Relaxed surfaces of NiCo2Fe2Al5 (P4/mmm)

Miller indices refer to the conventional cell with roughly a = 2.8 Å, c = 14.2 Å. A slab's termination, or an adsorbate's site, needn't be the most stable one. Unless it was free, the lattice is the bulk crystal's, which may come from another functional.

A (105) slab with H added as an adsorbate (40 Al, 16 Co, 16 Fe, 1 H and 8 Ni atoms), relaxed in RPBE with the first 40 atoms held:
81
Lattice="5.6902 0 0 2.8451 20.8863 0 0 0 20.5953" pbc="T T F"
Al 1.423 4.112 5.598
Al 4.268 4.112 5.598
Al 1.423 0.107 5.662
Al 4.268 0.107 5.662
Co 2.845 2.115 5.803
Co 5.69 2.115 5.803
Al 4.268 16.812 5.755
Al 7.113 16.812 5.755
Al 1.423 8.388 5.944
Al 4.268 8.388 5.944
Ni 2.845 18.901 5.864
Ni 5.69 18.901 5.864
Fe 2.845 6.216 6.009
Fe 5.69 6.216 6.009
Al 4.268 12.749 6.079
Al 7.113 12.749 6.079
Co 2.845 14.813 6.12
Co 5.69 14.813 6.12
Fe 2.845 10.526 6.227
Fe 5.69 10.526 6.227
Co 2.845 0.217 7.772
Co 5.69 0.217 7.772
Al 1.423 2.286 7.787
Al 4.268 2.286 7.787
Fe 2.845 4.461 7.814
Fe 5.69 4.461 7.814
Al 4.268 19.073 7.846
Al 7.113 19.073 7.846
Al 4.268 14.925 8.049
Al 7.113 14.925 8.049
Ni 2.845 17 7.98
Ni 5.69 17 7.98
Al 1.423 6.631 8.142
Al 4.268 6.631 8.142
Fe 2.845 8.767 8.157
Fe 5.69 8.767 8.157
Co 2.845 12.907 8.236
Co 5.69 12.907 8.236
Al 4.268 10.898 8.312
Al 7.113 10.898 8.312
Al 1.423 0.311 9.774
Al 4.268 0.306 9.814
Fe 2.846 2.437 9.924
Fe 5.69 2.437 9.924
Al 1.423 4.568 9.949
Co 2.851 19.181 9.869
Co 5.684 19.181 9.869
Al 4.268 4.563 9.951
Al 4.268 17.144 10.039
Al 7.113 17.157 10.038
Ni 2.843 15.077 10.117
Ni 5.692 15.077 10.117
Fe 2.845 6.728 10.284
Fe 5.69 6.728 10.284
Al 1.423 8.903 10.306
Al 4.268 8.904 10.307
Co 2.845 10.973 10.323
Co 5.69 10.973 10.323
Al 4.268 13.004 10.25
Al 7.113 13.003 10.251
Fe 2.834 0.623 11.909
Fe 5.702 0.623 11.909
Co 2.839 17.241 11.971
Co 5.697 17.241 11.971
Al 4.268 19.256 11.986
Al 7.113 19.308 12.016
Al 1.422 2.798 12.112
Al 4.268 2.774 12.131
Fe 2.849 4.966 12.081
Fe 5.686 4.966 12.08
Ni 2.847 13.164 12.233
Ni 5.688 13.164 12.233
Co 2.844 9.069 12.291
Co 5.692 9.069 12.291
Al 7.113 15.245 12.347
Al 4.268 15.251 12.345
Al 4.268 11.075 12.433
Al 7.113 11.077 12.432
Al 1.423 7.07 12.498
Al 4.268 7.074 12.498
H 1.423 0.105 12.844

A (105) slab with H added as an adsorbate (40 Al, 16 Co, 16 Fe, 1 H and 8 Ni atoms), relaxed in RPBE with the first 40 atoms held:
81
Lattice="5.6902 0 0 2.8451 20.8863 0 0 0 20.5953" pbc="T T F"
Al 1.423 4.112 5.598
Al 4.268 4.112 5.598
Al 1.423 0.107 5.662
Al 4.268 0.107 5.662
Co 2.845 2.115 5.803
Co 5.69 2.115 5.803
Al 4.268 16.812 5.755
Al 7.113 16.812 5.755
Al 1.423 8.388 5.944
Al 4.268 8.388 5.944
Ni 2.845 18.901 5.864
Ni 5.69 18.901 5.864
Fe 2.845 6.216 6.009
Fe 5.69 6.216 6.009
Al 4.268 12.749 6.079
Al 7.113 12.749 6.079
Co 2.845 14.813 6.12
Co 5.69 14.813 6.12
Fe 2.845 10.526 6.227
Fe 5.69 10.526 6.227
Co 2.845 0.217 7.772
Co 5.69 0.217 7.772
Al 1.423 2.286 7.787
Al 4.268 2.286 7.787
Fe 2.845 4.461 7.814
Fe 5.69 4.461 7.814
Al 4.268 19.073 7.846
Al 7.113 19.073 7.846
Al 4.268 14.925 8.049
Al 7.113 14.925 8.049
Ni 2.845 17 7.98
Ni 5.69 17 7.98
Al 1.423 6.631 8.142
Al 4.268 6.631 8.142
Fe 2.845 8.767 8.157
Fe 5.69 8.767 8.157
Co 2.845 12.907 8.236
Co 5.69 12.907 8.236
Al 4.268 10.898 8.312
Al 7.113 10.898 8.312
Al 1.423 0.302 9.785
Al 4.268 0.301 9.783
Fe 2.846 2.433 9.939
Fe 5.69 2.433 9.939
Co 2.845 19.177 9.859
Co 5.69 19.177 9.859
Al 1.423 4.568 9.951
Al 4.268 4.569 9.956
Al 4.268 17.158 10.044
Al 7.113 17.159 10.047
Ni 2.844 15.083 10.115
Ni 5.692 15.083 10.115
Al 4.268 13.015 10.249
Al 7.113 13.006 10.247
Fe 2.844 6.745 10.284
Fe 5.691 6.745 10.284
Al 1.423 8.918 10.333
Al 4.268 8.911 10.288
Co 2.847 10.977 10.324
Co 5.688 10.977 10.324
Fe 2.849 0.668 11.869
Fe 5.687 0.668 11.869
Co 2.849 17.27 11.976
Co 5.687 17.27 11.976
Al 4.268 19.337 12.016
Al 7.113 19.332 12.016
Fe 2.827 4.967 12.084
Fe 5.709 4.967 12.085
Al 1.423 2.796 12.155
Al 4.268 2.81 12.154
Ni 2.833 13.185 12.23
Ni 5.702 13.185 12.23
Co 2.919 9.076 12.322
Co 5.617 9.076 12.321
Al 4.268 15.267 12.339
Al 7.113 15.278 12.343
Al 4.268 11.139 12.416
Al 7.113 11.059 12.435
Al 4.268 7.009 12.479
Al 1.423 7.098 12.496
H 4.268 8.861 13.339

A (105) slab with H added as an adsorbate (40 Al, 16 Co, 16 Fe, 1 H and 8 Ni atoms, net moment 3.2 μB), relaxed in RPBE with the first 40 atoms held:
81
Lattice="5.6902 0 0 2.8451 20.8863 0 0 0 20.5953" pbc="T T F"
Al 1.423 4.112 5.598
Al 4.268 4.112 5.598
Al 1.423 0.107 5.662
Al 4.268 0.107 5.662
Co 2.845 2.115 5.803
Co 5.69 2.115 5.803
Al 4.268 16.812 5.755
Al 7.113 16.812 5.755
Al 1.423 8.388 5.944
Al 4.268 8.388 5.944
Ni 2.845 18.901 5.864
Ni 5.69 18.901 5.864
Fe 2.845 6.216 6.009
Fe 5.69 6.216 6.009
Al 4.268 12.749 6.079
Al 7.113 12.749 6.079
Co 2.845 14.813 6.12
Co 5.69 14.813 6.12
Fe 2.845 10.526 6.227
Fe 5.69 10.526 6.227
Co 2.845 0.217 7.772
Co 5.69 0.217 7.772
Al 1.423 2.286 7.787
Al 4.268 2.286 7.787
Fe 2.845 4.461 7.814
Fe 5.69 4.461 7.814
Al 4.268 19.073 7.846
Al 7.113 19.073 7.846
Al 4.268 14.925 8.049
Al 7.113 14.925 8.049
Ni 2.845 17 7.98
Ni 5.69 17 7.98
Al 1.423 6.631 8.142
Al 4.268 6.631 8.142
Fe 2.845 8.767 8.157
Fe 5.69 8.767 8.157
Co 2.845 12.907 8.236
Co 5.69 12.907 8.236
Al 4.268 10.898 8.312
Al 7.113 10.898 8.312
Al 1.427 0.308 9.767
Al 4.263 0.308 9.767
Fe 2.845 2.441 9.911
Al 1.434 4.557 9.948
Al 4.256 4.557 9.948
Co 2.845 19.196 9.888
Co 5.69 19.185 9.88
Fe 5.69 2.398 9.988
Al 4.267 17.154 10.043
Al 7.114 17.154 10.043
Ni 2.845 15.074 10.116
Ni 5.69 15.077 10.117
Fe 2.845 6.724 10.279
Fe 5.69 6.72 10.281
Al 1.423 8.898 10.306
Al 4.267 8.898 10.306
Co 2.845 10.967 10.321
Co 5.69 10.967 10.322
Al 4.268 12.999 10.252
Al 7.112 12.999 10.252
Fe 2.845 0.562 11.848
Fe 5.69 0.611 11.832
Fe 5.69 4.93 12.038
Co 2.845 17.22 11.975
Co 5.69 17.228 11.982
Al 4.255 19.269 12.032
Al 7.125 19.269 12.032
Al 1.428 2.752 12.143
Al 4.262 2.752 12.143
Fe 2.845 4.932 12.115
Ni 2.845 13.15 12.235
Ni 5.69 13.151 12.234
Co 2.845 9.054 12.291
Co 5.69 9.055 12.292
Al 4.27 15.232 12.346
Al 7.111 15.232 12.346
Al 4.267 11.063 12.429
Al 7.113 11.063 12.429
Al 1.42 7.049 12.483
Al 4.271 7.049 12.483
H 5.69 1.538 13.153

A (105) slab with N added as an adsorbate (40 Al, 16 Co, 16 Fe, 1 N and 8 Ni atoms), relaxed in RPBE with the first 40 atoms held:
81
Lattice="5.6902 0 0 2.8451 20.8863 0 0 0 20.5953" pbc="T T F"
Al 1.423 4.112 5.598
Al 4.268 4.112 5.598
Al 1.423 0.107 5.662
Al 4.268 0.107 5.662
Co 2.845 2.115 5.803
Co 5.69 2.115 5.803
Al 4.268 16.812 5.755
Al 7.113 16.812 5.755
Al 1.423 8.388 5.944
Al 4.268 8.388 5.944
Ni 2.845 18.901 5.864
Ni 5.69 18.901 5.864
Fe 2.845 6.216 6.009
Fe 5.69 6.216 6.009
Al 4.268 12.749 6.079
Al 7.113 12.749 6.079
Co 2.845 14.813 6.12
Co 5.69 14.813 6.12
Fe 2.845 10.526 6.227
Fe 5.69 10.526 6.227
Co 2.845 0.217 7.772
Co 5.69 0.217 7.772
Al 1.423 2.286 7.787
Al 4.268 2.286 7.787
Fe 2.845 4.461 7.814
Fe 5.69 4.461 7.814
Al 4.268 19.073 7.846
Al 7.113 19.073 7.846
Al 4.268 14.925 8.049
Al 7.113 14.925 8.049
Ni 2.845 17 7.98
Ni 5.69 17 7.98
Al 1.423 6.631 8.142
Al 4.268 6.631 8.142
Fe 2.845 8.767 8.157
Fe 5.69 8.767 8.157
Co 2.845 12.907 8.236
Co 5.69 12.907 8.236
Al 4.268 10.898 8.312
Al 7.113 10.898 8.312
Al 1.423 0.316 9.792
Al 4.268 0.331 9.794
Fe 2.829 2.449 9.912
Fe 5.706 2.449 9.912
Al 1.423 4.591 9.947
Co 2.854 19.191 9.891
Co 5.681 19.191 9.891
Al 4.268 4.559 9.956
Al 4.268 17.142 10.033
Al 7.113 17.153 10.022
Ni 2.843 15.07 10.119
Ni 5.692 15.07 10.119
Fe 2.85 6.726 10.284
Fe 5.685 6.726 10.284
Al 1.423 8.895 10.305
Al 4.268 8.899 10.308
Co 2.845 10.965 10.321
Co 5.69 10.965 10.321
Al 4.268 12.997 10.25
Al 7.113 12.996 10.252
Fe 2.792 0.573 11.933
Fe 5.743 0.573 11.933
Co 2.832 17.207 11.958
Co 5.703 17.207 11.958
Al 7.113 19.268 11.984
Al 4.268 2.706 12.125
Al 1.423 2.816 12.082
Fe 2.861 4.936 12.085
Fe 5.674 4.936 12.085
Al 4.268 19.176 12.072
Ni 2.849 13.14 12.235
Ni 5.686 13.14 12.235
Co 2.84 9.048 12.29
Co 5.695 9.048 12.29
Al 4.268 15.227 12.349
Al 4.268 11.051 12.43
Al 7.113 11.057 12.431
Al 7.113 15.214 12.352
Al 1.423 7.041 12.495
Al 4.268 7.058 12.496
N 1.423 0.093 12.93

A (105) slab (40 Al, 16 Co, 16 Fe and 8 Ni atoms), relaxed in RPBE with the first 40 atoms held:
80
Lattice="5.6902 0 0 2.8451 20.8863 0 0 0 20.5953" pbc="T T F"
Al 1.423 4.112 5.598
Al 4.268 4.112 5.598
Al 1.423 0.107 5.662
Al 4.268 0.107 5.662
Co 2.845 2.115 5.803
Co 5.69 2.115 5.803
Al 4.268 16.812 5.755
Al 7.113 16.812 5.755
Al 1.423 8.388 5.944
Al 4.268 8.388 5.944
Ni 2.845 18.901 5.864
Ni 5.69 18.901 5.864
Fe 2.845 6.216 6.009
Fe 5.69 6.216 6.009
Al 4.268 12.749 6.079
Al 7.113 12.749 6.079
Co 2.845 14.813 6.12
Co 5.69 14.813 6.12
Fe 2.845 10.526 6.227
Fe 5.69 10.526 6.227
Co 2.845 0.217 7.772
Co 5.69 0.217 7.772
Al 1.423 2.286 7.787
Al 4.268 2.286 7.787
Fe 2.845 4.461 7.814
Fe 5.69 4.461 7.814
Al 4.268 19.073 7.846
Al 7.113 19.073 7.846
Al 4.268 14.925 8.049
Al 7.113 14.925 8.049
Ni 2.845 17 7.98
Ni 5.69 17 7.98
Al 1.423 6.631 8.142
Al 4.268 6.631 8.142
Fe 2.845 8.767 8.157
Fe 5.69 8.767 8.157
Co 2.845 12.907 8.236
Co 5.69 12.907 8.236
Al 4.268 10.898 8.312
Al 7.113 10.898 8.312
Al 1.423 0.3 9.784
Al 4.268 0.299 9.783
Fe 2.845 2.432 9.94
Fe 5.691 2.432 9.94
Co 2.846 19.176 9.858
Co 5.69 19.176 9.858
Al 1.423 4.568 9.954
Al 4.268 4.568 9.953
Al 4.268 17.157 10.045
Al 7.113 17.157 10.045
Ni 2.845 15.082 10.115
Ni 5.69 15.082 10.115
Fe 2.845 6.738 10.283
Fe 5.69 6.738 10.283
Al 1.423 8.913 10.307
Al 4.268 8.912 10.307
Co 2.845 10.981 10.323
Co 5.69 10.981 10.323
Al 4.268 13.011 10.25
Al 7.113 13.011 10.25
Fe 2.847 0.674 11.868
Fe 5.688 0.674 11.868
Co 2.845 17.271 11.974
Co 5.691 17.271 11.974
Al 4.268 19.336 12.015
Al 7.113 19.336 12.016
Fe 2.844 4.985 12.088
Fe 5.691 4.985 12.088
Al 1.423 2.811 12.155
Al 4.268 2.813 12.154
Ni 2.845 13.184 12.233
Ni 5.69 13.184 12.233
Co 2.846 9.085 12.292
Co 5.69 9.085 12.292
Al 4.268 15.272 12.34
Al 7.113 15.273 12.341
Al 4.268 11.092 12.434
Al 7.113 11.092 12.433
Al 1.423 7.089 12.498
Al 4.268 7.088 12.498
